Relaxed surfaces of RuP (P-1)

Miller indices refer to the conventional cell with roughly a = 6.4 Å, b = 6.9 Å, c = 8.4 Å, alpha = 110.2°, beta = 101.2°, gamma = 103.2°. A slab's termination, or an adsorbate's site, needn't be the most stable one. Unless it was free, the lattice is the bulk crystal's, which may come from another functional.

A (-111) slab (36 P and 36 Ru atoms), relaxed in r2SCAN:
72
Lattice="8.2465 0 0 -0.0759 9.5771 0 0 0 25.8365" pbc="T T F"
P 1.395 2.407 7.41
P 1.308 5.618 7.386
P 1.259 8.759 7.415
P 4.972 5.608 7.744
P 4.888 8.821 7.84
P 4.904 2.403 7.92
Ru 3.064 7.2 7.929
Ru 3.075 4.168 7.962
Ru 3.064 0.678 8.069
Ru 7.312 5.583 8.109
Ru 7.264 2.418 8.193
Ru 7.227 8.809 8.163
Ru 5.35 4.173 9.641
Ru 5.33 7.088 9.612
Ru 5.368 0.758 9.746
P 7.814 0.818 9.744
Ru 1.426 2.52 9.684
P 7.748 4 9.736
P 7.688 7.19 9.694
Ru 1.313 8.62 9.738
Ru 1.327 5.657 9.758
P 3.09 4.066 10.3
P 3.088 7.168 10.278
P 3.055 0.804 10.395
P 5.076 2.435 11.363
P 5.006 8.784 11.417
P 5.108 5.609 11.46
P 0.434 2.399 11.936
P 0.295 5.624 11.912
P 0.377 8.791 11.902
Ru 6.951 0.801 12.031
Ru 6.872 3.849 12.028
Ru 2.746 2.57 12.135
Ru 2.819 5.632 12.125
Ru 6.75 7.366 12.078
Ru 2.773 8.629 12.105
Ru 0.955 0.662 13.701
Ru 0.853 4.18 13.731
Ru 0.806 7.178 13.712
Ru 4.997 2.431 13.806
Ru 5.122 5.443 13.759
Ru 5 8.96 13.809
P 3.268 0.833 13.901
P 3.249 4.018 13.935
P 3.331 7.185 13.925
P 6.867 4.025 14.42
P 6.764 7.2 14.377
P 6.873 0.796 14.473
P 0.647 2.428 15.442
P 0.536 8.743 15.536
P 0.538 5.641 15.558
P 4.135 2.414 16.093
Ru 6.58 2.474 16.091
Ru 2.313 4.189 16.098
P 4.184 5.619 16.142
Ru 2.299 7.152 16.078
P 4.124 8.809 16.101
Ru 2.276 0.711 16.153
Ru 6.543 5.722 16.225
Ru 6.522 8.636 16.196
Ru 4.684 0.814 17.644
Ru 4.646 4 17.674
Ru 4.56 7.226 17.727
Ru 0.637 2.554 17.768
P 7.045 0.829 17.916
Ru 0.561 5.609 17.908
Ru 0.551 8.641 17.874
P 6.984 3.988 17.996
P 6.9 7.201 18.093
P 2.307 0.824 18.427
P 2.366 4.05 18.421
P 2.318 7.191 18.45

A (11-1) slab (36 P and 36 Ru atoms), relaxed in r2SCAN:
72
Lattice="8.7894 0 0 3.3858 8.959 0 0 0 25.9044" pbc="T T F"
P 4.188 0.884 7.43
P 5.238 3.827 7.433
P 6.348 6.879 7.439
P 9.521 2.201 7.761
P 10.692 5.16 7.923
P 3.097 8.105 7.896
Ru 2.001 0.168 7.96
Ru 3.038 2.972 7.979
Ru 7.346 3.017 8.114
Ru 4.191 5.851 8.111
Ru 6.284 0.015 8.186
Ru 8.539 6.021 8.227
Ru 8.667 0.925 9.654
P 6.425 1.682 9.724
Ru 9.633 3.67 9.655
P 7.434 4.707 9.74
Ru 6.351 7.037 9.714
Ru 4.11 0.894 9.79
Ru 5.206 3.677 9.76
Ru 10.937 6.888 9.774
P 8.681 7.672 9.787
P 1.935 0.067 10.322
P 3.002 2.974 10.317
P 4.269 5.968 10.425
P 10.551 5.193 11.366
P 9.371 2.267 11.487
P 11.759 8.199 11.471
P 6.193 3.458 11.927
P 4.98 0.525 11.955
Ru 8.345 4.537 12.049
P 7.248 6.575 11.978
Ru 7.241 1.192 12.121
Ru 3.848 4.264 12.081
Ru 9.451 7.391 12.071
Ru 2.723 1.421 12.165
Ru 5.128 7.52 12.202
Ru 5.164 2.204 13.739
Ru 6.145 5.064 13.703
Ru 9.436 2.433 13.784
Ru 10.612 5.192 13.834
Ru 7.425 8.32 13.823
P 2.908 3.1 13.95
P 4.025 6.008 13.927
Ru 11.717 8.046 13.856
P 1.694 0.167 13.978
P 7.305 1.358 14.418
P 8.303 4.385 14.434
P 9.511 7.391 14.538
P 7.004 6.616 15.479
P 4.885 0.651 15.588
P 5.952 3.558 15.582
Ru 3.777 2.73 16.114
P 2.591 4.912 16.117
Ru 9.125 5.695 16.13
Ru 6.067 8.907 16.144
P 1.463 1.943 16.18
Ru 4.922 5.547 16.191
P 3.839 7.877 16.164
Ru 10.429 8.914 16.25
Ru 8.009 2.7 16.25
Ru 1.603 3.609 17.718
Ru 2.734 6.563 17.677
Ru 0.541 0.608 17.79
Ru 7.082 6.733 17.794
Ru 4.849 0.653 17.926
Ru 5.886 3.456 17.944
P 8.176 4.479 18.009
P 9.37 7.424 17.981
P 7.156 1.424 18.143
P 3.699 2.74 18.475
P 4.925 5.705 18.465
P 6.035 8.757 18.472

A (100) slab (24 P and 24 Ru atoms), relaxed in r2SCAN:
48
Lattice="6.9169 0 0 -3.0263 7.8814 0 0 0 25.5842" pbc="T T F"
P 0.25 6.092 7.428
P 3.665 5.673 7.648
P 0.056 2.484 7.904
P 3.691 2.798 7.93
Ru 1.626 4.254 7.912
Ru 6.667 0.174 8.055
Ru -1.287 4.385 8.099
Ru 3.581 0.448 8.19
P 1.658 0.122 9.246
P 2.171 7.568 9.663
Ru 5.246 2.117 9.815
Ru 0.32 6.057 9.848
Ru 2.297 2.307 10.022
P 2.316 4.742 9.987
Ru 4.212 6.18 10.015
P -1.141 4.316 10.387
P 0.303 2.028 11.117
Ru 1.942 0.068 11.727
P 3.825 1.555 11.65
Ru 3.866 4.022 11.752
Ru 5.843 0.247 11.892
Ru 0.882 4.156 11.895
P 0.91 6.698 11.988
P 4.37 6.218 12.42
P -1.084 3.929 13.165
P 2.376 3.449 13.596
Ru 0.469 2.018 13.692
Ru 2.404 5.991 13.689
Ru -0.58 6.125 13.832
P 2.487 0.711 13.934
Ru 4.37 2.198 13.858
P 6.009 0.238 14.467
P 4.427 5.831 15.197
Ru -0.927 3.966 15.57
P 0.97 5.405 15.598
Ru 0.989 7.84 15.562
Ru 2.966 4.09 15.737
Ru 1.066 0.149 15.769
P 1.115 2.579 15.921
P 4.654 2.143 16.338
Ru 2.731 1.817 17.394
Ru -0.355 2.091 17.529
Ru 4.573 5.762 17.485
Ru 1.66 5.893 17.672
P -0.406 7.349 17.654
P 3.23 7.663 17.68
P -0.38 4.474 17.936
P 3.036 4.055 18.156

A (001) slab (24 P and 24 Ru atoms), relaxed in r2SCAN:
48
Lattice="6.3946 0 0 -1.6208 6.7243 0 0 0 29.191" pbc="T T F"
Ru -0.033 1.656 7.597
P 2.143 2.277 7.996
P 0.738 5.42 8.297
P 4.314 6.346 8.362
Ru 3.769 0.565 8.452
P 4.72 2.813 8.547
Ru 3.069 4.431 8.655
Ru 0.634 3.375 9.65
Ru 1.314 0.494 9.805
P 3.592 1.151 10.583
P 2.292 4.406 10.828
P -0.378 5.182 10.803
Ru 3.681 6.247 10.883
Ru 4.511 3.377 10.958
P -0.188 1.736 11.163
Ru 2.074 2.377 11.991
Ru 1.16 6.232 12.229
P 5.114 0.109 13.085
P 3.733 3.332 13.329
P 1.095 4.175 13.337
Ru -1.235 5.19 13.29
Ru -0.341 2.323 13.452
P 1.331 0.694 13.648
Ru 3.647 1.305 14.487
Ru 2.704 5.147 14.704
P -1.374 5.759 15.543
Ru 0.298 4.129 15.739
Ru 1.192 1.262 15.901
P 5.256 2.277 15.854
P 2.618 3.12 15.862
P 1.238 6.344 16.106
Ru 5.191 0.22 16.962
Ru 4.278 4.075 17.2
P 0.145 4.716 18.028
Ru 1.841 3.075 18.233
Ru 2.67 0.205 18.308
P 0.335 1.27 18.388
P 4.059 2.046 18.363
P 2.76 5.301 18.608
Ru -1.357 5.958 19.386
Ru -0.678 3.077 19.541
Ru 3.282 2.021 20.536
P 1.631 3.639 20.644
Ru 2.583 5.887 20.739
P 2.038 0.106 20.829
P 5.613 1.032 20.894
P 4.208 4.175 21.195
Ru -0.01 4.796 21.594

A (101) slab (36 P and 36 Ru atoms), relaxed in r2SCAN:
72
Lattice="6.9169 0 0 -1.5279 11.4136 0 0 0 26.5642" pbc="T T F"
P 3.61 10.99 7.416
P 0.22 10.238 7.533
Ru 3.579 3.534 7.692
Ru 3.08 0.716 8.025
Ru 0.117 0.832 8.215
P 1.672 2.538 8.251
P 5.082 2.033 8.387
P 3.74 5.621 8.584
Ru 5.13 9.52 8.616
P 0.184 4.998 8.745
Ru 2.217 9.586 8.853
Ru 1.709 6.75 9.246
Ru 5.68 6.799 9.528
P 0.226 8.619 9.508
P 3.691 7.981 9.667
Ru 5.1 4.082 9.933
P 3.774 0.154 10.075
Ru 2.143 4.111 10.073
P -1.222 10.996 10.187
Ru 1.769 1.383 10.564
Ru 5.705 1.443 10.724
P 0.203 3.314 10.954
P 3.709 2.648 11.176
P 2.284 6.217 11.337
Ru 3.766 10.117 11.262
Ru 0.799 10.133 11.389
P 5.784 5.623 11.513
Ru 0.303 7.428 11.954
Ru 4.249 7.448 12.022
P -1.176 9.299 12.353
Ru 3.804 4.722 12.491
P 2.282 8.654 12.48
P 2.415 0.802 12.714
Ru 0.836 4.757 12.707
P 5.894 0.214 12.874
Ru 0.434 2.016 13.171
Ru 4.35 2.097 13.393
P 5.807 3.899 13.69
P 2.369 3.311 13.85
Ru 2.42 10.77 13.858
P 0.975 6.873 14.084
Ru -0.548 10.804 14.073
P 4.432 6.228 14.211
Ru -0.993 8.078 14.542
Ru 2.953 8.099 14.61
P 4.39 9.903 15.051
Ru 2.457 5.394 15.175
P 0.972 9.31 15.227
Ru -0.51 5.41 15.303
P 1.075 1.465 15.388
P 4.581 0.799 15.61
Ru 5.996 2.67 15.84
Ru 3.015 2.73 16
P 4.478 4.53 16.377
Ru 2.642 0.002 16.491
P 1.01 3.959 16.489
Ru 6.601 0.031 16.631
P -0.435 7.545 16.897
Ru 4.493 8.727 17.037
P 3.03 6.907 17.056
Ru 1.548 8.777 17.319
Ru 1.039 5.941 17.711
P 3.073 10.528 17.82
Ru 5.043 6.006 17.948
P -0.484 9.906 17.98
P 6.619 2.08 18.177
P 3.112 1.575 18.313
Ru 4.667 3.281 18.349
Ru 1.704 3.397 18.539
Ru 1.205 0.579 18.872
P 3.036 5.289 19.031
P -0.354 4.537 19.148
